Relaxed structures from a DFT study of H2 adsorbed on hydroxylated wurtzite ZnO(0001), with 5.6 bridging OH per nm²

They can include metastable forms and reference structures, such as a clean host or a free molecule. Learned potentials proposed many of the starting structures, and made any amorphous part.

A slab (H14O54Zn48), relaxed in r2SCAN+rVV10 with the first 54 atoms held:
116
Lattice="11.174 0 0 -5.587 9.677 0 0 0 29" pbc="T T F"
H 0.863 1.576 5
H 6.45 1.576 5
H 0.863 4.802 5
H 6.45 4.801 5
H 0.863 8.027 5
H 6.45 8.027 5
O 0.86 1.577 5.964
O 6.447 1.577 5.964
O 3.672 3.197 5.997
O 9.259 3.197 5.997
O 0.86 4.803 5.964
O 6.447 4.803 5.964
O -1.915 6.423 5.997
O 3.672 6.423 5.997
O 0.86 8.028 5.964
O 6.447 8.029 5.964
O -1.915 9.648 5.997
O 3.672 9.649 5.997
Zn 4.475 1.585 6.592
Zn 10.062 1.585 6.592
Zn 1.898 3.19 6.626
Zn 7.486 3.19 6.626
Zn -1.112 4.81 6.592
Zn 4.475 4.81 6.592
Zn -3.688 6.416 6.626
Zn 1.899 6.416 6.626
Zn -1.112 8.036 6.592
Zn 4.475 8.036 6.592
Zn -3.688 9.642 6.626
Zn 1.898 9.642 6.626
O 4.606 1.587 8.586
O 10.193 1.587 8.586
O 1.752 3.179 8.559
O 7.339 3.179 8.559
O -0.981 4.812 8.586
O 4.606 4.812 8.586
O 1.752 6.405 8.559
O 7.339 6.405 8.559
O -0.981 8.038 8.586
O 4.606 8.038 8.586
O -3.836 9.63 8.559
O 1.752 9.63 8.559
Zn 3.638 3.2 9.166
Zn 9.225 3.2 9.166
Zn -1.949 6.425 9.166
Zn 3.638 6.425 9.166
Zn -1.949 9.651 9.166
Zn 3.638 9.651 9.166
Zn 0.864 1.565 9.272
Zn 6.451 1.565 9.272
Zn 0.864 4.791 9.272
Zn 6.451 4.79 9.272
Zn 0.864 8.016 9.272
Zn 6.451 8.016 9.272
O 3.581 3.193 11.127
O 9.168 3.193 11.127
O -2.005 6.419 11.127
O 3.582 6.419 11.127
O -2.005 9.644 11.127
O 3.582 9.644 11.127
O 0.887 1.576 11.229
O 6.475 1.574 11.23
O 0.888 4.801 11.23
O 6.474 4.799 11.229
O 0.887 8.026 11.231
O 6.474 8.026 11.229
Zn 4.557 1.581 11.674
Zn 10.144 1.58 11.675
Zn -1.03 4.806 11.675
Zn 4.557 4.806 11.675
Zn -1.03 8.032 11.679
Zn 4.557 8.032 11.676
Zn 1.78 3.188 11.958
Zn 7.367 3.187 11.958
Zn 1.781 6.414 11.958
Zn 7.367 6.413 11.956
Zn -3.807 9.64 11.956
Zn 1.781 9.639 11.958
O 4.534 1.581 13.6
O 10.121 1.579 13.601
O -1.053 4.803 13.601
O 4.534 4.805 13.601
O -1.054 8.031 13.607
O 4.536 8.03 13.602
O 1.797 3.19 13.966
O 7.384 3.188 13.966
O 1.799 6.416 13.967
O 7.384 6.413 13.963
O -3.79 9.642 13.963
O 1.799 9.639 13.967
Zn 3.714 3.193 14.307
Zn 9.301 3.191 14.307
Zn -1.874 6.415 14.304
Zn 3.716 6.418 14.307
Zn -1.874 9.647 14.304
Zn 3.716 9.643 14.307
Zn 0.676 1.577 14.566
Zn 6.262 1.576 14.565
Zn 0.675 4.803 14.566
Zn 6.263 4.803 14.566
Zn 0.677 8.028 14.567
Zn 6.266 8.028 14.563
O -0.312 3.193 15.697
O 5.275 3.194 15.697
O -0.31 6.417 15.698
O 5.279 6.418 15.698
O -0.311 9.647 15.698
O 5.279 9.644 15.699
H -0.444 3.193 16.649
H 5.143 3.2 16.649
H 5.142 6.416 16.649
H 5.142 9.653 16.649
H -0.435 6.397 16.65
H -2.532 8.038 16.692
H -0.436 9.676 16.65
H -3.25 8.037 16.898

A slab (H14O54Zn48), relaxed in r2SCAN+rVV10 with the first 54 atoms held:
116
Lattice="11.174 0 0 -5.587 9.677 0 0 0 29" pbc="T T F"
H 0.863 1.576 5
H 6.45 1.576 5
H 0.863 4.802 5
H 6.45 4.801 5
H 0.863 8.027 5
H 6.45 8.027 5
O 0.86 1.577 5.964
O 6.447 1.577 5.964
O 3.672 3.197 5.997
O 9.259 3.197 5.997
O 0.86 4.803 5.964
O 6.447 4.803 5.964
O -1.915 6.423 5.997
O 3.672 6.423 5.997
O 0.86 8.028 5.964
O 6.447 8.029 5.964
O -1.915 9.648 5.997
O 3.672 9.649 5.997
Zn 4.475 1.585 6.592
Zn 10.062 1.585 6.592
Zn 1.898 3.19 6.626
Zn 7.486 3.19 6.626
Zn -1.112 4.81 6.592
Zn 4.475 4.81 6.592
Zn -3.688 6.416 6.626
Zn 1.899 6.416 6.626
Zn -1.112 8.036 6.592
Zn 4.475 8.036 6.592
Zn -3.688 9.642 6.626
Zn 1.898 9.642 6.626
O 4.606 1.587 8.586
O 10.193 1.587 8.586
O 1.752 3.179 8.559
O 7.339 3.179 8.559
O -0.981 4.812 8.586
O 4.606 4.812 8.586
O 1.752 6.405 8.559
O 7.339 6.405 8.559
O -0.981 8.038 8.586
O 4.606 8.038 8.586
O -3.836 9.63 8.559
O 1.752 9.63 8.559
Zn 3.638 3.2 9.166
Zn 9.225 3.2 9.166
Zn -1.949 6.425 9.166
Zn 3.638 6.425 9.166
Zn -1.949 9.651 9.166
Zn 3.638 9.651 9.166
Zn 0.864 1.565 9.272
Zn 6.451 1.565 9.272
Zn 0.864 4.791 9.272
Zn 6.451 4.79 9.272
Zn 0.864 8.016 9.272
Zn 6.451 8.016 9.272
O 3.582 3.192 11.127
O 9.168 3.193 11.127
O -2.006 6.418 11.127
O 3.581 6.419 11.127
O -2.005 9.645 11.127
O 3.582 9.645 11.127
O 0.887 1.575 11.229
O 6.473 1.575 11.231
O 0.887 4.802 11.229
O 6.474 4.8 11.23
O 0.888 8.027 11.23
O 6.474 8.025 11.23
Zn 4.557 1.58 11.679
Zn 10.144 1.58 11.676
Zn -1.03 4.806 11.675
Zn 4.557 4.806 11.674
Zn -1.03 8.031 11.674
Zn 4.557 8.032 11.675
Zn 1.78 3.188 11.956
Zn 7.368 3.187 11.958
Zn 1.78 6.414 11.958
Zn 7.367 6.413 11.958
Zn -3.808 9.638 11.956
Zn 1.781 9.639 11.958
O 4.533 1.579 13.607
O 10.123 1.579 13.602
O -1.053 4.804 13.601
O 4.534 4.807 13.601
O -1.053 8.028 13.6
O 4.534 8.031 13.601
O 1.796 3.191 13.963
O 7.385 3.188 13.967
O 1.797 6.416 13.967
O 7.384 6.414 13.966
O -3.791 9.639 13.963
O 1.798 9.642 13.966
Zn 3.713 3.196 14.304
Zn 9.303 3.191 14.307
Zn -1.873 6.416 14.307
Zn 3.714 6.419 14.307
Zn -1.874 9.64 14.303
Zn 3.716 9.644 14.307
Zn 0.679 1.577 14.563
Zn 6.264 1.577 14.567
Zn 0.675 4.803 14.566
Zn 6.262 4.802 14.566
Zn 0.675 8.029 14.565
Zn 6.262 8.028 14.566
O -0.309 3.193 15.699
O 5.276 3.195 15.698
O -0.313 6.418 15.697
O 5.275 6.419 15.697
O -0.31 9.642 15.698
O 5.278 9.644 15.699
H -0.446 3.203 16.65
H -0.445 6.416 16.649
H 5.142 6.425 16.649
H -0.434 9.619 16.65
H 5.141 9.639 16.649
H 3.059 1.572 16.698
H 5.151 3.222 16.651
H 2.345 1.569 16.919

A slab (H14O54Zn48), relaxed in r2SCAN+rVV10 with the first 54 atoms held:
116
Lattice="11.174 0 0 -5.587 9.677 0 0 0 29" pbc="T T F"
H 0.863 1.576 5
H 6.45 1.576 5
H 0.863 4.802 5
H 6.45 4.801 5
H 0.863 8.027 5
H 6.45 8.027 5
O 0.86 1.577 5.964
O 6.447 1.577 5.964
O 3.672 3.197 5.997
O 9.259 3.197 5.997
O 0.86 4.803 5.964
O 6.447 4.803 5.964
O -1.915 6.423 5.997
O 3.672 6.423 5.997
O 0.86 8.028 5.964
O 6.447 8.029 5.964
O -1.915 9.648 5.997
O 3.672 9.649 5.997
Zn 4.475 1.585 6.592
Zn 10.062 1.585 6.592
Zn 1.898 3.19 6.626
Zn 7.486 3.19 6.626
Zn -1.112 4.81 6.592
Zn 4.475 4.81 6.592
Zn -3.688 6.416 6.626
Zn 1.899 6.416 6.626
Zn -1.112 8.036 6.592
Zn 4.475 8.036 6.592
Zn -3.688 9.642 6.626
Zn 1.898 9.642 6.626
O 4.606 1.587 8.586
O 10.193 1.587 8.586
O 1.752 3.179 8.559
O 7.339 3.179 8.559
O -0.981 4.812 8.586
O 4.606 4.812 8.586
O 1.752 6.405 8.559
O 7.339 6.405 8.559
O -0.981 8.038 8.586
O 4.606 8.038 8.586
O -3.836 9.63 8.559
O 1.752 9.63 8.559
Zn 3.638 3.2 9.166
Zn 9.225 3.2 9.166
Zn -1.949 6.425 9.166
Zn 3.638 6.425 9.166
Zn -1.949 9.651 9.166
Zn 3.638 9.651 9.166
Zn 0.864 1.565 9.272
Zn 6.451 1.565 9.272
Zn 0.864 4.791 9.272
Zn 6.451 4.79 9.272
Zn 0.864 8.016 9.272
Zn 6.451 8.016 9.272
O 3.58 3.192 11.127
O 9.167 3.192 11.127
O -2.006 6.418 11.127
O 3.58 6.418 11.127
O -2.006 9.643 11.127
O 3.58 9.643 11.127
O 0.886 1.575 11.23
O 6.473 1.573 11.23
O 0.886 4.8 11.23
O 6.473 4.799 11.229
O 0.885 8.025 11.231
O 6.473 8.025 11.229
Zn 4.556 1.58 11.674
Zn 10.142 1.579 11.675
Zn -1.031 4.805 11.674
Zn 4.555 4.805 11.675
Zn -1.032 8.031 11.679
Zn 4.556 8.031 11.676
Zn 1.779 3.187 11.958
Zn 7.366 3.187 11.958
Zn 1.779 6.413 11.958
Zn 7.365 6.412 11.956
Zn -3.808 9.639 11.956
Zn 1.779 9.638 11.958
O 4.532 1.579 13.601
O 10.118 1.577 13.601
O -1.055 4.801 13.6
O 4.531 4.803 13.601
O -1.056 8.028 13.606
O 4.534 8.029 13.602
O 1.795 3.189 13.966
O 7.382 3.187 13.966
O 1.796 6.415 13.967
O 7.381 6.412 13.963
O -3.793 9.641 13.963
O 1.796 9.638 13.967
Zn 3.712 3.191 14.307
Zn 9.299 3.189 14.307
Zn -1.877 6.412 14.303
Zn 3.714 6.416 14.307
Zn -1.877 9.645 14.305
Zn 3.714 9.641 14.307
Zn 0.673 1.576 14.566
Zn 6.26 1.575 14.566
Zn 0.673 4.802 14.565
Zn 6.26 4.801 14.566
Zn 0.674 8.027 14.567
Zn 6.263 8.027 14.563
O -0.314 3.19 15.697
O 5.273 3.19 15.697
O -0.314 6.414 15.698
O 5.275 6.415 15.699
O -0.315 9.643 15.699
O 5.276 9.642 15.699
H -0.447 3.188 16.649
H 5.141 3.195 16.649
H 5.137 6.408 16.649
H 5.139 9.651 16.65
H -0.438 6.392 16.651
H -2.573 7.994 16.706
H -0.44 9.666 16.651
H -3.289 7.983 16.919

A slab (H14O54Zn48), relaxed in r2SCAN+rVV10 with the first 54 atoms held:
116
Lattice="11.174 0 0 -5.587 9.677 0 0 0 29" pbc="T T F"
H 0.863 1.576 5
H 6.45 1.576 5
H 0.863 4.802 5
H 6.45 4.801 5
H 0.863 8.027 5
H 6.45 8.027 5
O 0.86 1.577 5.964
O 6.447 1.577 5.964
O 3.672 3.197 5.997
O 9.259 3.197 5.997
O 0.86 4.803 5.964
O 6.447 4.803 5.964
O -1.915 6.423 5.997
O 3.672 6.423 5.997
O 0.86 8.028 5.964
O 6.447 8.029 5.964
O -1.915 9.648 5.997
O 3.672 9.649 5.997
Zn 4.475 1.585 6.592
Zn 10.062 1.585 6.592
Zn 1.898 3.19 6.626
Zn 7.486 3.19 6.626
Zn -1.112 4.81 6.592
Zn 4.475 4.81 6.592
Zn -3.688 6.416 6.626
Zn 1.899 6.416 6.626
Zn -1.112 8.036 6.592
Zn 4.475 8.036 6.592
Zn -3.688 9.642 6.626
Zn 1.898 9.642 6.626
O 4.606 1.587 8.586
O 10.193 1.587 8.586
O 1.752 3.179 8.559
O 7.339 3.179 8.559
O -0.981 4.812 8.586
O 4.606 4.812 8.586
O 1.752 6.405 8.559
O 7.339 6.405 8.559
O -0.981 8.038 8.586
O 4.606 8.038 8.586
O -3.836 9.63 8.559
O 1.752 9.63 8.559
Zn 3.638 3.2 9.166
Zn 9.225 3.2 9.166
Zn -1.949 6.425 9.166
Zn 3.638 6.425 9.166
Zn -1.949 9.651 9.166
Zn 3.638 9.651 9.166
Zn 0.864 1.565 9.272
Zn 6.451 1.565 9.272
Zn 0.864 4.791 9.272
Zn 6.451 4.79 9.272
Zn 0.864 8.016 9.272
Zn 6.451 8.016 9.272
O 3.582 3.192 11.127
O 9.168 3.192 11.127
O -2.006 6.418 11.127
O 3.581 6.418 11.127
O -2.005 9.644 11.127
O 3.581 9.644 11.127
O 0.887 1.575 11.229
O 6.473 1.574 11.231
O 0.887 4.801 11.229
O 6.474 4.799 11.23
O 0.887 8.026 11.23
O 6.474 8.025 11.23
Zn 4.556 1.58 11.679
Zn 10.144 1.58 11.676
Zn -1.03 4.805 11.676
Zn 4.557 4.806 11.675
Zn -1.03 8.031 11.674
Zn 4.557 8.031 11.675
Zn 1.78 3.188 11.957
Zn 7.367 3.187 11.958
Zn 1.78 6.413 11.958
Zn 7.367 6.413 11.958
Zn -3.808 9.638 11.956
Zn 1.78 9.639 11.958
O 4.533 1.579 13.607
O 10.123 1.578 13.602
O -1.054 4.803 13.601
O 4.533 4.806 13.601
O -1.054 8.027 13.6
O 4.534 8.03 13.601
O 1.796 3.191 13.963
O 7.385 3.187 13.967
O 1.797 6.415 13.967
O 7.384 6.413 13.966
O -3.791 9.639 13.963
O 1.798 9.641 13.966
Zn 3.712 3.195 14.304
Zn 9.303 3.19 14.307
Zn -1.873 6.415 14.307
Zn 3.714 6.418 14.307
Zn -1.874 9.639 14.303
Zn 3.716 9.643 14.307
Zn 0.679 1.577 14.564
Zn 6.264 1.576 14.567
Zn 0.675 4.802 14.566
Zn 6.262 4.801 14.565
Zn 0.675 8.028 14.566
Zn 6.262 8.028 14.566
O -0.309 3.192 15.699
O 5.276 3.194 15.699
O -0.313 6.417 15.697
O 5.275 6.418 15.698
O -0.311 9.641 15.697
O 5.277 9.642 15.699
H -0.445 3.2 16.65
H -0.445 6.415 16.649
H 5.142 6.425 16.649
H -0.438 9.62 16.649
H 5.139 9.637 16.65
H 3.075 1.57 16.697
H 5.152 3.222 16.651
H 2.369 1.559 16.939
